Relaxed structures: V5RuGe2

In V5RuGe2, every Ge atom was replaced by Si or Ga. Each began in the structure of V5RuGe2, and the atoms and the lattice relaxed within its symmetry.

V5RuGe2 (P-4m2), relaxed in optB86b-vdW (VASP):
{"group": "P-4m2", "cell": {"a": 4.7, "c": 4.761}, "sites": [["Ge", "2g", 0, 0.5, 0.7587], ["Ru", "1d", 0, 0, 0.5], ["V", "1a", 0, 0, 0], ["V", "4k", 0.2513, 0.5, 0.2504]]}

V5RuGe2 (P-4m2), relaxed in BEEF-vdW (VASP):
{"group": "P-4m2", "cell": {"a": 4.738, "c": 4.792}, "sites": [["Ge", "2g", 0, 0.5, 0.7583], ["Ru", "1d", 0, 0, 0.5], ["V", "1a", 0, 0, 0], ["V", "4k", 0.2515, 0.5, 0.2499]]}

V5RuGe2 (P-4m2), relaxed in HSEsol (our DFT code):
{"group": "P-4m2", "cell": {"a": 4.645, "c": 4.701}, "sites": [["Ge", "2g", 0, 0.5, 0.7579], ["Ru", "1d", 0, 0, 0.5], ["V", "1a", 0, 0, 0], ["V", "4k", 0.2518, 0.5, 0.2488]]}

V5RuSi2 (P-4m2), relaxed in optB86b-vdW (VASP):
{"group": "P-4m2", "cell": {"a": 4.643, "c": 4.715}, "sites": [["Ru", "1d", 0, 0, 0.5], ["Si", "2g", 0, 0.5, 0.7582], ["V", "1a", 0, 0, 0], ["V", "4k", 0.2513, 0.5, 0.2494]]}

V5RuSi2 (P-4m2), relaxed in BEEF-vdW (VASP):
{"group": "P-4m2", "cell": {"a": 4.67, "c": 4.736}, "sites": [["Ru", "1d", 0, 0, 0.5], ["Si", "2g", 0, 0.5, 0.7583], ["V", "1a", 0, 0, 0], ["V", "4k", 0.2513, 0.5, 0.2491]]}

V5RuSi2 (P-4m2), relaxed in r2SCAN+SOC (our DFT code):
{"group": "P-4m2", "cell": {"a": 4.644, "c": 4.706}, "sites": [["Ru", "1d", 0, 0, 0.5], ["Si", "2g", 0, 0.5, 0.758], ["V", "1a", 0, 0, 0], ["V", "4k", 0.2512, 0.5, 0.2489]]}

V5RuSi2 (P-4m2), relaxed in HSEsol (our DFT code):
{"group": "P-4m2", "cell": {"a": 4.59, "c": 4.652}, "sites": [["Ru", "1d", 0, 0, 0.5], ["Si", "2g", 0, 0.5, 0.7588], ["V", "1a", 0, 0, 0], ["V", "4k", 0.2516, 0.5, 0.2483]]}

V5RuGa2 (P-4m2), relaxed in optB86b-vdW (VASP):
{"group": "P-4m2", "cell": {"a": 4.706, "c": 4.795}, "sites": [["Ga", "2g", 0, 0.5, 0.7563], ["Ru", "1d", 0, 0, 0.5], ["V", "1a", 0, 0, 0], ["V", "4k", 0.2508, 0.5, 0.2514]]}

V5RuGa2 (P-4m2), relaxed in BEEF-vdW (VASP):
{"group": "P-4m2", "cell": {"a": 4.752, "c": 4.829}, "sites": [["Ga", "2g", 0, 0.5, 0.7561], ["Ru", "1d", 0, 0, 0.5], ["V", "1a", 0, 0, 0], ["V", "4k", 0.2514, 0.5, 0.251]]}

V5RuGa2 (P-4m2), relaxed in r2SCAN+SOC (our DFT code):
{"group": "P-4m2", "cell": {"a": 4.71, "c": 4.796}, "sites": [["Ga", "2g", 0, 0.5, 0.7556], ["Ru", "1d", 0, 0, 0.5], ["V", "1a", 0, 0, 0], ["V", "4k", 0.2509, 0.5, 0.2507]]}

V5RuGa2 (P-4m2), relaxed in HSEsol (our DFT code):
{"group": "P-4m2", "cell": {"a": 4.65, "c": 4.747}, "sites": [["Ga", "2g", 0, 0.5, 0.7546], ["Ru", "1d", 0, 0, 0.5], ["V", "1a", 0, 0, 0], ["V", "4k", 0.2504, 0.5, 0.2485]]}

V5RuSi2 (P-4m2), held on the lattice of V5RuGe2, relaxed in r2SCAN (our DFT code):
{"group": "P-4m2", "cell": {"a": 4.706, "c": 4.758}, "sites": [["Ru", "1d", 0, 0, 0.5], ["Si", "2g", 0, 0.5, 0.7579], ["V", "1a", 0, 0, 0], ["V", "4k", 0.2514, 0.5, 0.2485]]}

V5RuSi2 (P-4m2), held on the lattice of V5RuGe2, relaxed in PBEsol (our DFT code):
{"group": "P-4m2", "cell": {"a": 4.676, "c": 4.738}, "sites": [["Ru", "1d", 0, 0, 0.5], ["Si", "2g", 0, 0.5, 0.7581], ["V", "1a", 0, 0, 0], ["V", "4k", 0.2513, 0.5, 0.2491]]}

V5RuSi2 (P-4m2), held on the lattice of V5RuGe2, relaxed in optB86b-vdW (VASP):
{"group": "P-4m2", "cell": {"a": 4.7, "c": 4.761}, "sites": [["Ru", "1d", 0, 0, 0.5], ["Si", "2g", 0, 0.5, 0.7583], ["V", "1a", 0, 0, 0], ["V", "4k", 0.2515, 0.5, 0.2492]]}

V5RuSi2 (P-4m2), held on the lattice of V5RuGe2, relaxed in BEEF-vdW (VASP):
{"group": "P-4m2", "cell": {"a": 4.738, "c": 4.792}, "sites": [["Ru", "1d", 0, 0, 0.5], ["Si", "2g", 0, 0.5, 0.7583], ["V", "1a", 0, 0, 0], ["V", "4k", 0.2515, 0.5, 0.2488]]}

V5RuSi2 (P-4m2), held on the lattice of V5RuGe2, relaxed in r2SCAN+SOC (our DFT code):
{"group": "P-4m2", "cell": {"a": 4.706, "c": 4.758}, "sites": [["Ru", "1d", 0, 0, 0.5], ["Si", "2g", 0, 0.5, 0.758], ["V", "1a", 0, 0, 0], ["V", "4k", 0.2514, 0.5, 0.2486]]}

V5RuSi2 (P-4m2), held on the lattice of V5RuGe2, relaxed in HSEsol (our DFT code):
{"group": "P-4m2", "cell": {"a": 4.645, "c": 4.701}, "sites": [["Ru", "1d", 0, 0, 0.5], ["Si", "2g", 0, 0.5, 0.7588], ["V", "1a", 0, 0, 0], ["V", "4k", 0.2518, 0.5, 0.2479]]}

V5RuSi2 (P-4m2), held on the lattice of V5RuGe2, relaxed in HSE06 (our DFT code):
{"group": "P-4m2", "cell": {"a": 4.683, "c": 4.736}, "sites": [["Ru", "1d", 0, 0, 0.5], ["Si", "2g", 0, 0.5, 0.7587], ["V", "1a", 0, 0, 0], ["V", "4k", 0.2521, 0.5, 0.2476]]}
